Relaxed surfaces of LiHoGe2Te4 (Pbam)

Miller indices refer to the conventional cell with roughly a = 8.6 Å, b = 12.2 Å, c = 4.2 Å. A slab's termination, or an adsorbate's site, needn't be the most stable one. Unless it was free, the lattice is the bulk crystal's, which may come from another functional.

A (010) slab (4 Ge, 2 Ho, 2 Li and 8 Te atoms), relaxed in r2SCAN+rVV10:
16
Lattice="4.2367 0 0 0 8.6846 0 0 0 27.5256" pbc="T T F"
Te 0 4.261 7.601
Ge 2.118 2.47 7.859
Te 2.118 2.135 10.617
Ho 0 4.339 10.59
Te 2.118 6.545 10.731
Li 0 8.656 11.002
Ge 2.118 6.252 13.48
Te 0 4.425 13.681
Te 0 0.083 13.845
Ge 2.118 1.909 14.045
Li 0 4.314 16.523
Te 2.118 2.203 16.795
Te 2.118 6.477 16.908
Ho 0 8.681 16.936
Ge 2.118 6.813 19.667
Te 0 8.603 19.925

A (110) slab (16 Ge, 8 Ho, 8 Li and 32 Te atoms), relaxed in r2SCAN+rVV10:
64
Lattice="8.4734 0 0 0 14.9556 0 0 0 29.4807" pbc="T T F"
Ge 2.155 3.722 8.039
Ge 6.318 3.722 8.039
Li 0 7.567 8.435
Li 0 14.936 8.496
Te 0 4.965 9.347
Te 2.154 1.349 9.376
Te 6.32 1.349 9.376
Te 4.237 4.989 9.372
Te 2.156 8.725 9.482
Te 6.317 8.725 9.482
Te 0 12.447 9.469
Te 4.237 12.486 9.454
Ge 2.167 13.348 11.055
Ge 6.306 13.348 11.055
Ho 0 2.532 11.227
Ho 4.237 2.559 11.228
Ho 0 10.002 11.216
Ho 4.237 10.066 11.216
Ge 2.135 6.653 11.297
Ge 6.338 6.653 11.297
Te 0 7.459 12.922
Te 4.237 7.478 12.925
Te 0 0.087 13.007
Te 4.237 0.078 13.007
Te 2.114 3.744 13.026
Te 6.359 3.744 13.026
Te 2.114 11.33 12.973
Te 6.359 11.33 12.973
Ge 2.114 1.295 14.37
Ge 6.359 1.295 14.37
Li 4.237 5.048 14.731
Li 0 12.523 14.739
Li 4.237 12.519 14.742
Li 0 5.038 14.75
Ge 2.123 8.791 15.111
Ge 6.351 8.791 15.111
Te 2.123 6.342 16.455
Te 6.351 6.342 16.455
Te 0 10.009 16.474
Te 4.237 10 16.474
Te 2.122 13.712 16.507
Te 6.351 13.712 16.507
Te 0 2.608 16.555
Te 4.237 2.627 16.558
Ge 2.102 3.433 18.184
Ge 6.372 3.433 18.184
Ho 0 0.02 18.264
Ho 4.237 0.084 18.265
Ho 0 7.527 18.253
Ho 4.237 7.554 18.254
Ge 2.069 11.694 18.426
Ge 6.404 11.694 18.426
Te 2.08 1.361 19.999
Te 6.393 1.361 19.999
Te 0 12.556 20.026
Te 4.237 12.595 20.012
Te 0 5.097 20.108
Te 4.237 5.121 20.134
Te 2.083 8.737 20.104
Te 6.39 8.737 20.104
Li 4.237 2.52 21.046
Li 4.237 10.106 20.984
Ge 2.081 6.364 21.442
Ge 6.392 6.364 21.442

A (100) slab (8 Ge, 4 Ho, 4 Li and 16 Te atoms), relaxed in r2SCAN+rVV10:
32
Lattice="4.2367 0 0 0 12.1758 0 0 0 32.7367" pbc="T T F"
Te 2.118 5.976 7.62
Ge 2.118 3.326 7.932
Ho 0 6.065 9.746
Te 0 2.955 9.756
Te 0 9.145 9.847
Li 0 12.046 10.321
Ge 2.118 8.912 11.654
Te 2.118 6.15 11.98
Te 2.118 0.091 12.09
Ge 2.118 2.887 12.298
Li 0 6.108 14.05
Te 0 3.077 14.114
Te 0 9.161 14.231
Ho 0 0.02 14.286
Ge 2.118 9.367 16.052
Te 2.118 6.033 16.305
Te 2.118 12.121 16.432
Ge 2.118 3.279 16.684
Te 0 3.073 18.506
Ho 0 6.108 18.451
Te 0 9.165 18.622
Li 0 0.02 18.687
Ge 2.118 8.975 20.439
Te 2.118 6.179 20.647
Te 2.118 0.062 20.757
Ge 2.118 2.824 21.083
Li 0 5.958 22.415
Te 0 3.057 22.89
Te 0 9.043 22.98
Ho 0 12.153 22.99
Ge 2.118 9.414 24.805
Te 2.118 12.064 25.117

A (210) slab (12 Ge, 6 Ho, 6 Li and 24 Te atoms), relaxed in r2SCAN+rVV10 with the first 24 atoms held:
48
Lattice="4.2367 0 0 0 25.8538 0 0 0 30.343" pbc="T T F"
Te 2.118 3.697 12.422
Li 0 10.11 12.455
Te 2.118 16.523 12.487
Ho 0 23.037 12.455
Ge 2.118 13.813 13.15
Ge 2.118 0.489 13.291
Te 0 7.228 13.422
Te 0 20.146 13.425
Ho 0 4.376 14.5
Te 2.118 10.78 14.506
Li 0 17.303 14.5
Te 2.118 23.826 14.493
Te 0 1.523 15.578
Te 0 14.46 15.574
Ge 2.118 8.262 15.708
Ge 2.118 20.792 15.85
Ho 0 11.569 16.545
Te 2.118 18.083 16.512
Li 0 24.496 16.545
Te 2.118 5.055 16.577
Ge 2.118 2.345 17.24
Ge 2.118 14.875 17.381
Te 0 8.678 17.515
Te 0 21.614 17.512
Ge 2.118 17.664 7.777
Te 2.118 15.039 8.376
Te 0 18.632 9.342
Ho 0 15.792 10.352
Te 2.118 22.339 10.447
Li 0 2.644 11.068
Te 0 0.06 11.467
Te 0 12.894 11.542
Ge 2.118 19.884 11.558
Ge 2.118 6.412 11.799
Li 0 5.809 18.216
Te 2.118 25.324 18.535
Te 2.118 12.253 18.612
Ho 0 18.823 18.604
Te 0 3.297 19.611
Te 0 15.993 19.821
Li 0 13.317 19.902
Ge 2.118 22.868 19.92
Ho 0 0.299 20.612
Te 2.118 19.546 20.647
Ge 2.118 16.996 21.405
Ge 2.118 3.539 21.472
Te 0 23.347 21.652
Te 2.118 1.145 22.591

A (010) slab (8 Ge, 4 Ho, 4 Li and 16 Te atoms), relaxed in r2SCAN+rVV10 with the first 20 atoms held:
32
Lattice="4.2367 0 0 0 8.6846 0 0 0 39.7013" pbc="T T F"
Ge 2.118 6.241 13.552
Te 0 0.057 13.758
Te 0 4.399 13.768
Ge 2.118 1.898 13.973
Te 2.118 2.185 16.748
Ho 0 0 16.807
Li 0 4.342 16.807
Te 2.118 6.5 16.865
Ge 2.118 6.786 19.64
Te 0 4.285 19.846
Te 0 8.627 19.856
Ge 2.118 2.444 20.061
Te 2.118 2.157 22.836
Li 0 0 22.895
Ho 0 4.342 22.895
Te 2.118 6.527 22.953
Ge 2.118 6.241 25.728
Te 0 0.057 25.934
Te 0 4.399 25.943
Ge 2.118 1.898 26.149
Te 0 4.327 7.66
Ge 2.118 2.532 7.849
Te 2.118 2.109 10.605
Ho 0 4.319 10.66
Te 2.118 6.513 10.785
Li 0 8.618 10.922
Li 0 4.275 28.779
Te 2.118 2.171 28.916
Ho 0 8.661 29.041
Te 2.118 6.451 29.096
Ge 2.118 6.875 31.852
Te 0 8.669 32.041

A (110) slab (24 Ge, 12 Ho, 12 Li and 48 Te atoms), relaxed in r2SCAN+rVV10 with the first 40 atoms held:
96
Lattice="8.4734 0 0 0 14.9556 0 0 0 36.551" pbc="T T F"
Ge 2.118 1.317 14.396
Ge 6.355 1.317 14.396
Li 0 5.043 14.74
Li 4.237 5.043 14.74
Li 0 12.521 14.74
Li 4.237 12.521 14.74
Ge 2.118 8.769 15.085
Ge 6.355 8.769 15.085
Te 2.118 6.343 16.463
Te 6.355 6.343 16.463
Te 0 10.013 16.459
Te 4.237 10.013 16.459
Te 2.118 13.726 16.531
Te 6.355 13.726 16.531
Te 0 2.602 16.552
Te 4.237 2.602 16.552
Ge 2.118 3.496 18.176
Ge 6.355 3.496 18.176
Ho 0 0.087 18.275
Ho 4.237 0.087 18.275
Ho 0 7.565 18.275
Ho 4.237 7.565 18.275
Ge 2.118 11.633 18.375
Ge 6.355 11.633 18.375
Te 2.118 1.403 20.02
Te 6.355 1.403 20.02
Te 0 12.527 19.999
Te 4.237 12.527 19.999
Te 0 5.116 20.092
Te 4.237 5.116 20.092
Te 2.118 8.786 20.088
Te 6.355 8.786 20.088
Ge 2.118 6.36 21.466
Ge 6.355 6.36 21.466
Li 0 2.608 21.811
Li 4.237 2.608 21.811
Li 0 10.086 21.811
Li 4.237 10.086 21.811
Ge 2.118 13.812 22.155
Ge 6.355 13.812 22.155
Ge 2.157 3.711 8.029
Ge 6.316 3.711 8.029
Li 0 7.559 8.439
Li 0 14.928 8.486
Te 0 4.952 9.341
Te 2.154 1.341 9.376
Te 6.319 1.341 9.376
Te 4.237 4.981 9.367
Te 4.237 12.476 9.449
Te 2.157 8.724 9.486
Te 6.316 8.724 9.486
Te 0 12.435 9.455
Ge 2.166 13.354 11.056
Ge 6.307 13.354 11.056
Ho 0 2.52 11.231
Ho 4.237 2.552 11.229
Ho 0 10.005 11.217
Ho 4.237 10.067 11.221
Ge 2.137 6.65 11.3
Ge 6.337 6.65 11.3
Te 0 7.473 12.939
Te 4.237 7.487 12.941
Te 0 0.091 13.021
Te 4.237 0.081 13.012
Te 2.115 3.749 13.023
Te 6.359 3.749 13.023
Te 2.114 11.336 12.976
Te 6.36 11.336 12.976
Te 0 0.093 23.539
Te 4.237 0.082 23.53
Te 2.122 11.38 23.528
Te 6.351 11.38 23.528
Te 2.123 3.794 23.575
Te 6.35 3.794 23.575
Te 0 7.642 23.61
Te 4.237 7.656 23.612
Ho 0 5.062 25.33
Ho 4.237 5.124 25.334
Ge 2.1 8.479 25.251
Ge 6.373 8.479 25.251
Ho 0 12.577 25.322
Ho 4.237 12.609 25.32
Ge 2.07 1.775 25.495
Ge 6.403 1.775 25.495
Te 0 2.653 27.102
Te 4.237 2.694 27.096
Te 2.079 6.405 27.065
Te 6.394 6.405 27.065
Te 0 10.148 27.184
Te 4.237 10.177 27.21
Te 2.083 13.788 27.175
Te 6.391 13.788 27.175
Li 4.237 0.201 28.065
Li 4.237 7.57 28.112
Ge 2.08 11.418 28.522
Ge 6.394 11.418 28.522
